Relaxed structures from a DFT study of these cases:
- WCl5 adsorbed on a full inhibitor layer of bis(dimethylamino)dimethylsilane (bound by SiMe2(NMe2)2 + H* → SiC4H12N* + C2H7N; 1.8 per nm²) on amorphous Al2O3 with 7.2 OH per nm²
- the reaction O-[C4H12NSi]* + WCl5 → O-WCl4* + [C4H12NSi]Cl at a full inhibitor layer of bis(dimethylamino)dimethylsilane (bound by SiMe2(NMe2)2 + H* → SiC4H12N* + C2H7N; 1.8 per nm²) on amorphous Al2O3 with 7.2 OH per nm²
- the reaction O-H* + WCl5 → O-WCl4* + HCl at a full inhibitor layer of bis(dimethylamino)dimethylsilane (bound by SiMe2(NMe2)2 + H* → SiC4H12N* + C2H7N; 1.8 per nm²) on amorphous Al2O3 with 7.2 OH per nm²
- WCl5 adsorbed on a full inhibitor layer of bis(dimethylamino)dimethylsilane (bound by SiMe2(NMe2)2 + H* → SiC4H12N* + C2H7N; 1.8 per nm²), less one molecule per cell, on amorphous Al2O3 with 7.2 OH per nm²
- the reaction O-H* + WCl5 → O-WCl4* + HCl at a full inhibitor layer of bis(dimethylamino)dimethylsilane (bound by SiMe2(NMe2)2 + H* → SiC4H12N* + C2H7N; 1.8 per nm²), less one molecule per cell, on amorphous Al2O3 with 7.2 OH per nm²
- the reaction O-[C4H12NSi]* + WCl5 → O-WCl4* + [C4H12NSi]Cl at a full inhibitor layer of bis(dimethylamino)dimethylsilane (bound by SiMe2(NMe2)2 + H* → SiC4H12N* + C2H7N; 1.8 per nm²), less one molecule per cell, on amorphous Al2O3 with 7.2 OH per nm²

They can include metastable forms and reference structures, such as a clean host or a free molecule. Learned potentials proposed many of the starting structures, and made any amorphous part.

A slab (Al36C4Cl5H25NO61SiW, net moment 1 μB), relaxed in r2SCAN+rVV10 with the first 52 atoms held:
134
Lattice="10.3634 0 0 -0.0736 10.699 0 0 0 27.5" pbc="T T F"
H 0.559 4.656 6
H 9.607 0.713 6.199
H 5.632 10.403 6.731
O 0.467 5.129 6.829
O 9.748 10.666 6.761
H 9.216 6.821 7.071
O 5.081 10.394 7.52
H 5.85 3.325 7.611
H 1.074 0.032 7.696
O 8.667 6.339 7.703
O 9.895 2.857 7.856
O 7.309 9.059 7.923
O 7.394 1.112 8.008
O 5.21 2.731 8.013
O 2.407 3.369 8.13
Al 9.449 4.684 8.081
Al 1.776 5.05 8.104
O 2.843 6.349 8.106
Al 8.641 10.293 8.097
O 1.708 0.529 8.281
Al 1.059 2.227 8.485
Al 5.694 1.061 8.626
O 7.882 4.029 8.639
O 9.609 8.793 8.656
Al 8.473 2.212 8.85
Al 5.698 9.097 8.78
Al 8.071 7.672 8.858
O 3.776 9.044 9.201
Al 3.864 3.176 9.336
O 0.419 4.942 9.326
O 9.387 0.712 9.424
Al 3.141 7.388 9.432
O 4.031 1.361 9.509
O 6.329 7.542 9.528
Al 2.936 10.63 9.5
O 5.972 10.427 9.972
Al 6.879 4.149 10.114
O 0.801 2.328 10.245
O 5.134 4.168 10.174
Al 10.305 8.272 10.16
O 1.593 7.613 10.329
O 9.011 7.104 10.36
O 7.605 2.534 10.503
O 2.728 4.054 10.619
Al 0.226 0.58 10.739
O 4.096 6.629 10.674
Al 0.954 4.024 10.781
O 1.936 10.629 10.955
O 7.274 5.504 11.122
Al 5.875 6.843 11.183
O 9.971 9.604 11.252
Al 4.009 4.947 11.604
Al 8.882 5.93 11.696
Al 5.925 10.131 11.669
O 10.054 4.554 11.947
Al 8.063 1.797 12.063
Al 1.984 7.274 12.096
O 9.799 1.34 12.211
O 6.353 8.424 12.189
O 7.106 0.431 12.487
O 2.468 5.652 12.562
O 5.228 5.949 12.612
O 4.413 10.485 12.613
O 4.551 3.528 12.73
O 0.274 7.455 12.698
Al 2.527 10.361 12.686
Al 10.049 9.144 12.894
O 2.728 8.53 13.112
O 7.645 3.072 13.184
O 2.317 1.374 13.33
O 8.612 5.937 13.5
O 0.863 10.197 13.553
Al 0.405 1.19 13.72
Al 3.501 2.562 13.75
Al 6.028 3.288 13.775
Al 9.676 4.374 13.799
Al 7.044 8.516 13.861
O 8.793 8.638 13.976
Al 5.143 0.116 14.246
O 0.295 2.911 14.32
Al 2.261 5.352 14.309
Al 5.137 6.123 14.316
O 5.042 1.855 14.481
O 0.545 5.522 14.528
Al 9.949 7.051 14.464
H 1.261 3.247 14.608
O 2.607 3.707 14.681
O 3.498 6.582 14.83
O 6.483 7.141 14.782
O 6.55 9.997 14.79
O 6.047 4.688 14.892
O 9.43 0.907 14.958
Al 2.801 8.282 14.98
Al 7.632 5.631 15.094
O 3.717 9.915 15.168
O 8.658 4.151 15.32
O 0.991 8.02 15.303
Al 8.013 10.673 15.639
Al 9.204 2.539 15.828
O 8.837 6.75 15.925
H 3.593 10.281 16.111
O 7.636 1.616 16.341
H 8.528 7.58 16.346
H 0.855 7.866 16.259
H 4.257 2.136 16.504
O 8.333 9.424 16.791
O 2.98 8.069 16.921
H 5.746 0.328 17.09
H 7.083 1.849 17.087
H 2.594 2.132 17.105
O 10.22 2.634 17.223
H 0.861 9.921 17.239
Cl 2.654 4.943 17.315
C 3.628 1.881 17.356
H 0.138 3.51 17.496
H 9.004 9.55 17.465
N 3.745 0.436 17.661
H 0.46 0.807 17.912
C 5.138 0.081 17.96
H 5.172 9.711 18.131
C 0.81 10.521 18.147
H 3.938 2.505 18.202
Cl 5.319 6.732 18.212
W 2.972 6.959 18.311
Cl 0.599 7.168 18.481
H 5.54 0.625 18.827
Si 2.536 0.101 18.888
H 0.174 10.016 18.877
H 2.071 2.287 19.9
Cl 3.181 9.067 19.874
C 2.499 1.347 20.255
Cl 2.998 6.035 20.472
H 3.488 1.553 20.667
H 1.867 0.98 21.066

A slab (Al36Cl4H13O61W, net moment 1 μB), relaxed in r2SCAN+rVV10 with the first 52 atoms held:
115
Lattice="10.3634 0 0 -0.0736 10.699 0 0 0 27.5" pbc="T T F"
H 0.559 4.656 6
H 9.607 0.713 6.199
H 5.632 10.403 6.731
O 0.467 5.129 6.829
O 9.748 10.666 6.761
H 9.216 6.821 7.071
O 5.081 10.394 7.52
H 5.85 3.325 7.611
H 1.074 0.032 7.696
O 8.667 6.339 7.703
O 9.895 2.857 7.856
O 7.309 9.059 7.923
O 7.394 1.112 8.008
O 5.21 2.731 8.013
O 2.407 3.369 8.13
Al 9.449 4.684 8.081
Al 1.776 5.05 8.104
O 2.843 6.349 8.106
Al 8.641 10.293 8.097
O 1.708 0.529 8.281
Al 1.059 2.227 8.485
Al 5.694 1.061 8.626
O 7.882 4.029 8.639
O 9.609 8.793 8.656
Al 8.473 2.212 8.85
Al 5.698 9.097 8.78
Al 8.071 7.672 8.858
O 3.776 9.044 9.201
Al 3.864 3.176 9.336
O 0.419 4.942 9.326
O 9.387 0.712 9.424
Al 3.141 7.388 9.432
O 4.031 1.361 9.509
O 6.329 7.542 9.528
Al 2.936 10.63 9.5
O 5.972 10.427 9.972
Al 6.879 4.149 10.114
O 0.801 2.328 10.245
O 5.134 4.168 10.174
Al 10.305 8.272 10.16
O 1.593 7.613 10.329
O 9.011 7.104 10.36
O 7.605 2.534 10.503
O 2.728 4.054 10.619
Al 0.226 0.58 10.739
O 4.096 6.629 10.674
Al 0.954 4.024 10.781
O 1.936 10.629 10.955
O 7.274 5.504 11.122
Al 5.875 6.843 11.183
O 9.971 9.604 11.252
Al 4.009 4.947 11.604
Al 5.883 10.113 11.64
Al 8.887 5.927 11.7
O 10.061 4.554 11.949
Al 8.012 1.815 12.091
Al 1.998 7.268 12.078
O 9.74 1.313 12.224
O 6.38 8.451 12.198
O 4.388 10.531 12.51
O 6.879 0.55 12.575
O 2.487 5.656 12.573
O 5.237 5.973 12.617
O 0.298 7.443 12.682
Al 2.55 10.418 12.679
O 4.517 3.567 12.771
Al 10.101 9.137 12.895
O 2.741 8.55 13.047
O 7.621 3.118 13.173
O 2.322 1.422 13.343
O 8.63 5.937 13.505
O 0.883 10.229 13.549
Al 0.389 1.211 13.74
Al 3.503 2.59 13.847
Al 6.013 3.337 13.788
Al 9.696 4.373 13.815
Al 7.087 8.517 13.882
Al 5.391 0.24 14.025
O 8.837 8.616 13.958
O 0.328 2.931 14.307
Al 2.284 5.361 14.321
Al 5.151 6.145 14.322
O 5.078 1.902 14.495
O 0.565 5.525 14.538
Al 9.982 7.055 14.46
H 1.255 3.256 14.649
O 2.654 3.755 14.806
O 6.504 7.154 14.803
O 6.652 10.005 14.79
O 6.06 4.724 14.914
O 3.514 6.597 14.862
Al 2.873 8.327 14.87
O 3.948 9.885 14.948
O 9.404 0.953 14.977
Al 7.659 5.644 15.095
O 1.054 8.036 15.236
O 8.655 4.144 15.323
Al 8.053 10.658 15.715
Al 9.121 2.536 15.916
O 8.88 6.754 15.93
H 4.098 10.103 15.889
H 0.879 8.078 16.192
H 8.602 7.601 16.349
O 7.592 1.558 16.412
O 3.086 8.386 16.781
O 8.487 9.374 16.783
H 6.98 1.718 17.133
O 10.088 2.62 17.319
H 9.107 9.495 17.507
H 0.144 3.436 17.586
Cl 1.548 0.4 17.95
Cl 4.667 10.615 18.005
W 2.729 9.247 18.251
Cl 0.726 8.048 18.593
Cl 3.52 8.514 20.244
